Relaxed structures from a DFT study of an ordered monolayer of the carboxylic acid C13H10O2 (R-COOH → RCOO* + ½ H2, R = biphenyl-4-yl) on bare Ru(0001)

They can include metastable forms, forms that only their symmetry keeps from distorting, and reference structures, such as a clean host or a free molecule. Many lattices were held, and may come from another functional. Learned potentials proposed many of the starting structures, and made any amorphous part.

A slab (26 C, 18 H, 4 O and 28 Ru atoms), relaxed in rev-vdW-DF2 with the first 14 atoms held:
76
Lattice="-5.394 -4.6713 0 1.3485 -7.007 0 0 0 36" pbc="T T F"
Ru -4.045 -10.121 1
Ru -2.697 -7.786 1
Ru 0 -7.786 1
Ru -4.045 -5.45 1
Ru -1.348 -5.45 1
Ru -2.697 -3.114 1
Ru 0 -3.114 1
Ru -4.045 -8.564 3.126
Ru -1.348 -8.564 3.126
Ru -2.697 -6.228 3.126
Ru 0 -6.228 3.126
Ru -4.045 -3.893 3.126
Ru -1.348 -3.893 3.126
Ru 0 -1.557 3.126
Ru -4.041 -10.129 5.263
Ru -2.684 -7.785 5.281
Ru -0.001 -7.802 5.281
Ru -1.349 -5.452 5.289
Ru -4.048 -5.446 5.272
Ru -2.691 -3.123 5.282
Ru -0.007 -3.116 5.265
Ru -4.042 -8.563 7.279
Ru -2.728 -6.244 7.348
Ru 0.032 -6.226 7.346
Ru -4.054 -3.901 7.311
Ru 0.006 -1.561 7.313
Ru -1.369 -8.577 7.375
Ru -1.327 -3.902 7.38
O -2.83 -6.493 9.404
O 0.1 -6.005 9.409
O -1.756 -8.496 9.453
O -0.978 -4.005 9.46
C -2.355 -7.515 10.025
C -0.365 -4.978 10.028
C -2.516 -7.527 11.494
C -0.175 -4.947 11.495
H 0.642 -6.945 11.569
H -3.332 -5.529 11.556
H -1.769 -9.534 11.727
H -0.913 -2.936 11.713
C -2.116 -8.639 12.248
C -3.019 -6.39 12.151
C 0.344 -6.073 12.158
C -0.554 -3.823 12.24
C -3.071 -6.353 13.538
C 0.428 -6.088 13.543
C -2.169 -8.592 13.636
C -0.466 -3.846 13.626
H -3.417 -5.445 14.039
H 0.787 -6.988 14.051
H -1.872 -9.471 14.215
H -0.744 -2.956 14.198
C -2.627 -7.444 14.308
C 0.007 -4.983 14.306
C -2.632 -7.385 15.783
C 0.06 -5.011 15.781
H -3.438 -10.723 15.878
H -4.526 -6.345 15.924
H -0.736 -8.406 15.999
H -1.828 -3.985 16.042
C -4.258 -10.286 16.455
C -1.58 -7.949 16.525
C -3.683 -6.766 16.48
C -0.963 -4.427 16.547
C -4.199 -10.287 17.847
C -1.579 -7.898 17.916
C -3.687 -6.724 17.873
C -0.91 -4.439 17.938
H -3.337 -10.734 18.349
H -4.529 -6.263 18.396
H -0.739 -8.323 18.472
H -1.727 -3.996 18.514
C -2.635 -7.288 18.596
C 0.173 -5.028 18.594
H -2.637 -7.251 19.688
H 0.22 -5.03 19.685

A slab (26 C, 18 H, 4 O and 28 Ru atoms), relaxed in rev-vdW-DF2 with the first 14 atoms held:
76
Lattice="-5.394 -4.6713 0 1.3485 -7.007 0 0 0 36" pbc="T T F"
Ru -4.045 -10.121 1
Ru -2.697 -7.786 1
Ru 0 -7.786 1
Ru -4.045 -5.45 1
Ru -1.348 -5.45 1
Ru -2.697 -3.114 1
Ru 0 -3.114 1
Ru -4.045 -8.564 3.126
Ru -1.348 -8.564 3.126
Ru -2.697 -6.228 3.126
Ru 0 -6.228 3.126
Ru -4.045 -3.893 3.126
Ru -1.348 -3.893 3.126
Ru 0 -1.557 3.126
Ru -4.056 -10.119 5.299
Ru -2.696 -7.789 5.271
Ru 0.005 -7.788 5.276
Ru -4.049 -5.453 5.263
Ru -1.345 -5.458 5.279
Ru -2.693 -3.112 5.258
Ru 0.016 -3.112 5.282
Ru -1.334 -8.554 7.297
Ru -4.008 -3.887 7.311
Ru -1.39 -3.852 7.321
Ru -0.017 -1.554 7.319
Ru -4.047 -8.575 7.37
Ru -2.714 -6.242 7.363
Ru 0.014 -6.241 7.371
O -2.576 -3.8 9.187
O -4.03 -8.846 9.447
O 0.201 -6.127 9.449
O -2.817 -6.032 9.487
C 0.842 -5.185 10.042
C -2.668 -4.861 9.951
H -1.339 -2.871 11.191
C -2.575 -4.633 11.401
C 0.982 -5.267 11.513
H -3.007 -8.311 11.584
H -0.359 -6.945 11.73
H -3.828 -6.314 11.903
C -1.824 -3.553 11.896
C -3.588 -9.02 12.179
C 0.281 -6.231 12.256
C -3.206 -5.507 12.296
C -1.666 -3.388 13.267
C -3.508 -9.032 13.565
C 0.373 -6.24 13.644
H -1.029 -2.58 13.641
C -3.07 -5.314 13.664
H -2.844 -8.327 14.072
H -0.21 -6.967 14.218
C -2.281 -4.268 14.177
C -4.232 -9.967 14.327
H -3.607 -5.97 14.356
C -2.122 -4.103 15.634
H -2.178 -1.941 15.583
C -4.147 -9.945 15.801
H -4.186 -7.786 15.934
H -2.035 -6.229 16.045
H -0.053 -0.42 16.027
C -2.076 -2.826 16.218
C -4.089 -11.135 16.546
C -4.101 -8.722 16.493
C -2.032 -5.224 16.479
C -1.96 -2.674 17.598
C -3.972 -11.1 17.935
C -3.994 -8.688 17.881
C -1.905 -5.073 17.857
H -0.607 -8.678 18.031
H -3.977 -7.725 18.397
C -1.872 -3.797 18.422
H -1.814 -5.957 18.493
H -5.245 -5.03 18.494
C -3.923 -9.878 18.608
H -1.778 -3.678 19.504
H -3.828 -9.854 19.696

A slab (26 C, 18 H, 4 O and 28 Ru atoms), relaxed in rev-vdW-DF2 with the first 14 atoms held:
76
Lattice="-9.4395 2.3357 0 0 -4.6713 0 0 0 36" pbc="T T F"
Ru -5.394 -3.114 1
Ru -2.697 -3.114 1
Ru 0 -3.114 1
Ru -6.742 -0.779 1
Ru -4.045 -0.779 1
Ru -1.349 -0.779 1
Ru -8.091 1.557 1
Ru -1.349 -3.893 3.126
Ru -8.091 -1.557 3.126
Ru -5.394 -1.557 3.126
Ru -2.697 -1.557 3.126
Ru 0 -1.557 3.126
Ru -6.742 0.779 3.126
Ru -4.045 0.779 3.126
Ru -5.398 -3.126 5.275
Ru -2.697 -3.113 5.263
Ru -9.432 -0.782 5.278
Ru -6.744 -0.782 5.285
Ru -4.042 -0.787 5.266
Ru -1.344 -0.787 5.273
Ru -8.09 1.555 5.284
Ru -1.36 -3.915 7.344
Ru -8.084 -1.568 7.315
Ru -2.722 -1.571 7.298
Ru -4.017 0.777 7.295
Ru -5.376 -1.56 7.367
Ru -0.014 -1.557 7.368
Ru -6.736 0.76 7.362
O -1.482 -4.17 9.406
O -6.601 0.568 9.433
O -0.235 -1.397 9.454
O -5.354 -1.329 9.458
C -0.945 -0.492 10.021
C -5.952 -0.356 10.042
H -2.582 -3.612 11.511
C -1.175 -0.575 11.478
C -5.929 -0.3 11.524
H -7.275 1.379 11.579
H -4.541 -1.934 11.775
H -9.327 0.057 11.755
C -2.042 0.326 12.115
C -6.722 0.652 12.178
C -0.517 -1.539 12.252
C -5.178 -1.208 12.286
C -2.187 0.304 13.495
C -0.656 -1.544 13.634
C -6.821 0.646 13.563
C -5.277 -1.201 13.677
H -2.86 -3.638 13.948
H -7.466 1.374 14.057
H -0.122 -2.309 14.199
H -4.704 -1.924 14.265
C -1.463 -0.601 14.3
C -6.13 -0.299 14.333
H -7.801 -1.969 15.677
C -1.532 -0.558 15.783
C -6.362 -0.353 15.805
H -2.964 -3.605 15.875
H -0.061 -2.129 16.135
H -5.06 -3.37 16.274
C -7.275 -1.276 16.34
C -2.367 0.357 16.448
C -0.745 -1.409 16.585
C -5.731 0.542 16.678
C -7.527 -1.319 17.712
C -2.44 0.405 17.838
C -0.819 -1.365 17.976
H -8.243 -2.046 18.1
C -5.973 0.493 18.052
H -3.09 -3.531 18.316
H -0.202 -2.05 18.56
C -1.672 -0.462 18.614
C -6.866 -0.442 18.573
H -5.477 1.207 18.713
H -7.06 -0.477 19.649
H -1.728 -0.428 19.705

A slab (26 C, 18 H, 4 O and 32 Ru atoms), relaxed in rev-vdW-DF2 with the first 16 atoms held:
80
Lattice="-6.7425 -2.3357 0 1.3485 -7.007 0 0 0 36" pbc="T T F"
Ru -5.394 -7.786 1
Ru -2.697 -7.786 1
Ru -4.045 -5.45 1
Ru -1.349 -5.45 1
Ru -5.394 -3.114 1
Ru -2.697 -3.114 1
Ru 0 -3.114 1
Ru -1.349 -0.779 1
Ru -4.045 -8.564 3.126
Ru -5.394 -6.228 3.126
Ru -2.697 -6.228 3.126
Ru 0 -6.228 3.126
Ru -4.046 -3.893 3.126
Ru -1.349 -3.893 3.126
Ru -2.697 -1.557 3.126
Ru 0 -1.557 3.126
Ru -5.4 -7.786 5.266
Ru -2.701 -7.788 5.259
Ru -4.053 -5.445 5.273
Ru -1.356 -5.44 5.26
Ru -5.395 -3.117 5.281
Ru -2.698 -3.11 5.264
Ru 0.004 -3.117 5.276
Ru -1.351 -0.775 5.27
Ru -4.015 -8.544 7.312
Ru -2.686 -6.247 7.302
Ru -1.366 -3.888 7.312
Ru -2.737 -1.559 7.301
Ru -5.371 -6.234 7.356
Ru -0.02 -6.234 7.353
Ru -4.03 -3.89 7.378
Ru -0.046 -1.546 7.363
O -0.029 -6.438 9.42
O -5.126 -6.134 9.409
O -0.35 -1.454 9.449
O -4.017 -4.151 9.465
C -4.542 -5.174 10.032
C -0.99 -0.497 10.021
H -5.127 -7.345 11.486
H -1.144 -5.805 11.483
C -4.486 -5.285 11.506
C -1.346 -0.631 11.453
H -0.34 -2.524 11.698
H -3.826 -3.254 11.836
C -0.797 -6.659 12.069
C -4.874 -6.489 12.116
C -0.916 -1.742 12.194
C -4.136 -4.189 12.309
C -1.135 -6.782 13.413
C -4.961 -6.578 13.498
C -1.227 -1.84 13.546
C -4.243 -4.28 13.695
H -5.261 -7.53 13.946
H -1.76 -6.018 13.887
H -0.881 -2.703 14.122
C -2.007 -0.856 14.178
C -4.683 -5.466 14.318
H -4.028 -3.395 14.301
H -3.108 -7.762 15.323
C -2.327 -0.959 15.62
H 0.311 -4.731 15.667
C -4.887 -5.541 15.781
C -2.31 -7.887 16.06
H -0.265 -1.192 16.244
C -5.833 -6.433 16.327
H -3.408 -4.03 16.28
C -1.307 -1.138 16.57
C -4.163 -4.72 16.666
C -2.619 -7.988 17.416
H -3.662 -7.935 17.736
C 0.698 -4.167 17.703
C -1.617 -1.218 17.929
C -4.379 -4.788 18.042
H -0.047 -4.864 18.097
C -2.946 -1.143 18.354
C -5.317 -5.679 18.567
H -3.799 -4.142 18.706
H -0.811 -1.344 18.656
H -3.187 -1.209 19.419
H -5.48 -5.733 19.647

A slab (26 C, 18 H, 4 O and 32 Ru atoms), relaxed in rev-vdW-DF2 with the first 16 atoms held:
80
Lattice="-10.788 0 0 0 -4.6713 0 0 0 36" pbc="T T F"
Ru -8.091 -3.114 1
Ru -5.394 -3.114 1
Ru -2.697 -3.114 1
Ru 0 -3.114 1
Ru -9.44 -0.779 1
Ru -6.742 -0.779 1
Ru -4.045 -0.779 1
Ru -1.348 -0.779 1
Ru -9.44 -3.893 3.126
Ru -6.742 -3.893 3.126
Ru -4.045 -3.893 3.126
Ru -1.348 -3.893 3.126
Ru -8.091 -1.557 3.126
Ru -5.394 -1.557 3.126
Ru -2.697 -1.557 3.126
Ru 0 -1.557 3.126
Ru -10.784 -3.115 5.261
Ru -8.091 -3.117 5.263
Ru -5.392 -3.116 5.261
Ru -2.7 -3.118 5.27
Ru -9.443 -0.782 5.266
Ru -6.745 -0.789 5.274
Ru -4.042 -0.778 5.27
Ru -1.35 -0.787 5.267
Ru -9.443 -3.89 7.309
Ru -6.75 -3.887 7.292
Ru -4.065 -3.897 7.305
Ru -10.751 -1.553 7.303
Ru -2.694 -1.581 7.348
Ru -1.333 -3.893 7.358
Ru -8.095 -1.559 7.376
Ru -5.409 -1.55 7.359
O -1.359 -3.682 9.445
O -2.614 -1.789 9.41
O -5.622 -1.227 9.423
O -7.885 -1.44 9.471
C -1.927 -2.686 10.021
C -6.761 -1.151 10.017
H -4.894 -4.263 11.145
C -6.767 -0.632 11.402
C -1.764 -2.521 11.481
H -3.306 -1.027 11.588
H -0.182 -3.98 11.681
C -5.704 -4.499 11.84
H -8.683 -1.485 11.929
C -0.79 -3.233 12.198
C -2.557 -1.58 12.154
C -7.839 -0.88 12.273
C -5.692 -3.987 13.131
H -4.841 -3.372 13.435
C -2.364 -1.335 13.506
C -0.601 -2.981 13.554
C -7.816 -0.369 13.567
C -6.739 -4.258 14.036
H -2.963 -0.556 13.983
H -10.637 -3.562 14.094
C -1.368 -2.014 14.238
H -8.663 -0.586 14.223
H -5.138 -2.275 15.076
C -6.691 -3.757 15.431
H -9.906 -2.528 15.732
C -1.122 -1.684 15.661
C -5.779 -2.754 15.82
H -3.053 -0.743 15.986
H -8.234 -0.419 16.18
C -10.692 -2.01 16.288
C -7.528 -4.295 16.426
C -2.088 -1.002 16.427
C -5.691 -2.333 17.146
H -4.979 -1.55 17.417
C -10.453 -1.668 17.619
C -7.449 -3.866 17.75
C -1.845 -0.65 17.753
C -6.523 -2.889 18.121
H -9.497 -1.939 18.074
H -2.611 -0.111 18.316
C -0.631 -0.982 18.358
H -8.109 -4.314 18.497
H -6.453 -2.556 19.16
H -0.44 -0.706 19.397

A slab (26 C, 18 H, 4 O and 32 Ru atoms), relaxed in rev-vdW-DF2 with the first 16 atoms held:
80
Lattice="0 9.3427 0 -5.394 0 0 0 0 36" pbc="T T F"
Ru -2.697 1.557 1
Ru 0 1.557 1
Ru -4.045 3.893 1
Ru -1.349 3.893 1
Ru -2.697 6.228 1
Ru 0 6.228 1
Ru -4.045 8.564 1
Ru -1.349 8.564 1
Ru -4.045 0.779 3.126
Ru -1.349 0.779 3.126
Ru -2.697 3.114 3.126
Ru 0 3.114 3.126
Ru -4.045 5.45 3.126
Ru -1.349 5.45 3.126
Ru -2.697 7.786 3.126
Ru 0 7.786 3.126
Ru -5.393 1.56 5.275
Ru -2.698 1.558 5.269
Ru -4.045 3.899 5.255
Ru -1.349 3.899 5.258
Ru -2.696 6.231 5.275
Ru -0.001 6.228 5.269
Ru -4.046 8.57 5.255
Ru -1.349 8.571 5.258
Ru -2.693 3.107 7.303
Ru -0.003 3.137 7.3
Ru -2.693 7.81 7.299
Ru -0.005 7.779 7.302
Ru -4.059 0.788 7.363
Ru -1.336 0.786 7.368
Ru -4.034 5.464 7.361
Ru -1.363 5.454 7.369
O -4.255 0.949 9.437
O -3.84 5.645 9.433
O -1.13 0.804 9.457
O -1.576 5.452 9.458
C -5.39 0.963 10.035
C -2.707 5.632 10.035
H -3.503 2.281 11.417
H -4.592 6.95 11.419
C -5.388 1.232 11.492
C -2.709 5.894 11.493
H -1.888 0.255 11.852
H -0.819 4.912 11.852
C -4.327 1.956 12.057
C -3.769 6.62 12.058
C -1.065 0.819 12.299
C -1.64 5.477 12.3
C -4.346 2.275 13.411
C -3.75 6.937 13.412
C -1.068 1.128 13.657
C -1.635 5.787 13.658
H -3.537 2.875 13.838
H -4.558 7.536 13.84
C -0.018 1.865 14.231
C -2.685 6.526 14.232
H -1.896 0.791 14.287
H -0.807 5.45 14.287
H -1.849 3.387 15.539
H -0.869 8.078 15.529
C -0.03 2.222 15.671
C -2.676 6.896 15.669
H -3.61 1.133 16.137
H -4.482 5.798 16.14
C -1.052 3.03 16.197
C -1.669 7.726 16.187
C -4.403 1.78 16.527
C -3.7 6.46 16.525
C -1.039 3.409 17.541
C -1.698 8.133 17.522
C -4.403 2.139 17.876
H -1.831 4.058 17.923
C -3.716 6.846 17.866
H -0.918 8.801 17.898
C -0.018 2.962 18.384
C -2.722 7.692 18.365
H -3.604 1.777 18.527
H -4.518 6.489 18.517
H -0.009 3.255 19.436
H -2.746 8.008 19.411

A slab (13 C, 9 H, 2 O and 20 Ru atoms), relaxed in rev-vdW-DF2 with the first 10 atoms held:
44
Lattice="-6.7425 -2.3357 0 0 -4.6713 0 0 0 36" pbc="T T F"
Ru -4.045 -5.45 1
Ru -5.394 -3.114 1
Ru -2.697 -3.114 1
Ru 0 -3.114 1
Ru -1.349 -0.779 1
Ru -5.394 -6.228 3.126
Ru -4.045 -3.893 3.126
Ru -1.349 -3.893 3.126
Ru -2.697 -1.557 3.126
Ru 0 -1.557 3.126
Ru -4.05 -5.46 5.275
Ru -5.399 -3.119 5.272
Ru -2.693 -3.118 5.264
Ru -0.001 -3.119 5.276
Ru -1.345 -0.777 5.274
Ru -3.984 -3.883 7.306
Ru -1.393 -3.9 7.325
Ru -2.694 -1.553 7.325
Ru -5.382 -6.224 7.364
Ru -0.015 -1.581 7.371
O -5.298 -5.934 9.427
O -6.594 -4.068 9.451
C -5.737 -4.862 9.986
H -3.467 -5.816 11.059
C -5.138 -4.464 11.277
C -3.899 -5.008 11.655
H -6.656 -3.001 11.733
C -5.705 -3.439 12.049
C -3.219 -4.495 12.753
H -2.257 -4.929 13.036
C -5.028 -2.945 13.158
C -3.754 -3.436 13.509
H -1.056 -3.193 13.641
H -5.457 -2.109 13.716
C -1.563 -2.748 14.502
C -2.967 -2.798 14.585
H -6.462 -4.386 15.373
C -0.808 -2.09 15.473
C -3.588 -2.164 15.677
H -4.677 -2.194 15.773
C -1.441 -1.46 16.547
C -2.834 -1.502 16.645
H -0.854 -0.929 17.3
H -3.338 -5.681 17.48

A slab (13 C, 9 H, 2 O and 20 Ru atoms), relaxed in rev-vdW-DF2 with the first 10 atoms held:
44
Lattice="-6.7425 -2.3357 0 0 -4.6713 0 0 0 36" pbc="T T F"
Ru -4.045 -5.45 1
Ru -5.394 -3.114 1
Ru -2.697 -3.114 1
Ru 0 -3.114 1
Ru -1.349 -0.779 1
Ru -5.394 -6.228 3.126
Ru -4.045 -3.893 3.126
Ru -1.349 -3.893 3.126
Ru -2.697 -1.557 3.126
Ru 0 -1.557 3.126
Ru -4.05 -5.455 5.272
Ru -6.738 -5.449 5.274
Ru -5.393 -3.118 5.276
Ru -2.7 -3.124 5.275
Ru -1.344 -0.783 5.265
Ru -1.344 -3.888 7.324
Ru -0.041 -1.566 7.324
Ru -2.633 -1.547 7.306
Ru -5.407 -6.251 7.371
Ru -4.032 -3.889 7.363
O -3.947 -3.599 9.425
O -5.238 -6.402 9.453
C -4.374 -2.521 9.98
H -2.069 -3.445 11.001
C -3.752 -2.115 11.258
C -2.5 -2.646 11.609
H -5.275 -5.339 11.746
C -4.316 -5.77 12.045
C -1.807 -2.133 12.699
H -0.835 -2.556 12.963
C -3.629 -5.281 13.149
C -2.346 -1.092 13.478
H -6.396 -3.105 13.576
H -4.059 -4.458 13.726
C -0.158 -0.389 14.469
C -1.559 -5.151 14.568
H -5.062 -2.038 15.358
C -6.148 -6.781 15.469
C -2.18 -4.597 15.702
H -3.266 -4.663 15.81
C -0.038 -3.9 16.589
C -1.428 -3.979 16.7
H -6.194 -5.742 17.368
H -1.931 -3.553 17.572

A slab (13 C, 9 H, 2 O and 20 Ru atoms), relaxed in rev-vdW-DF2 with the first 10 atoms held:
44
Lattice="-6.7425 -2.3357 0 0 -4.6713 0 0 0 36" pbc="T T F"
Ru -4.045 -5.45 1
Ru -5.394 -3.114 1
Ru -2.697 -3.114 1
Ru 0 -3.114 1
Ru -1.349 -0.779 1
Ru -5.394 -6.228 3.126
Ru -4.045 -3.893 3.126
Ru -1.349 -3.893 3.126
Ru -2.697 -1.557 3.126
Ru 0 -1.557 3.126
Ru -6.74 -5.454 5.276
Ru -4.047 -5.455 5.266
Ru -5.393 -3.114 5.274
Ru -2.689 -3.125 5.275
Ru -1.34 -0.785 5.272
Ru -5.347 -6.236 7.324
Ru -4.047 -3.89 7.325
Ru -2.754 -1.548 7.307
Ru -6.724 -3.918 7.37
Ru -1.359 -3.89 7.362
O -1.428 -3.61 9.426
O -0.148 -1.734 9.45
C -0.996 -2.537 9.986
H -3.274 -3.485 11.039
C -1.596 -2.146 11.279
C -2.84 -2.686 11.646
H -0.071 -0.697 11.755
C -1.025 -1.133 12.064
C -3.522 -2.18 12.746
H -4.489 -2.608 13.022
C -1.7 -0.651 13.179
C -2.977 -1.139 13.521
H -5.665 -5.457 13.624
H -1.267 -4.498 13.753
C -5.157 -5.092 14.52
C -3.756 -5.199 14.618
H -0.242 -2.056 15.418
C -5.9 -4.478 15.527
C -3.127 -4.666 15.756
H -2.042 -4.745 15.861
C -5.261 -3.954 16.653
C -3.871 -4.05 16.763
H -5.84 -3.463 17.439
H -3.363 -3.644 17.64
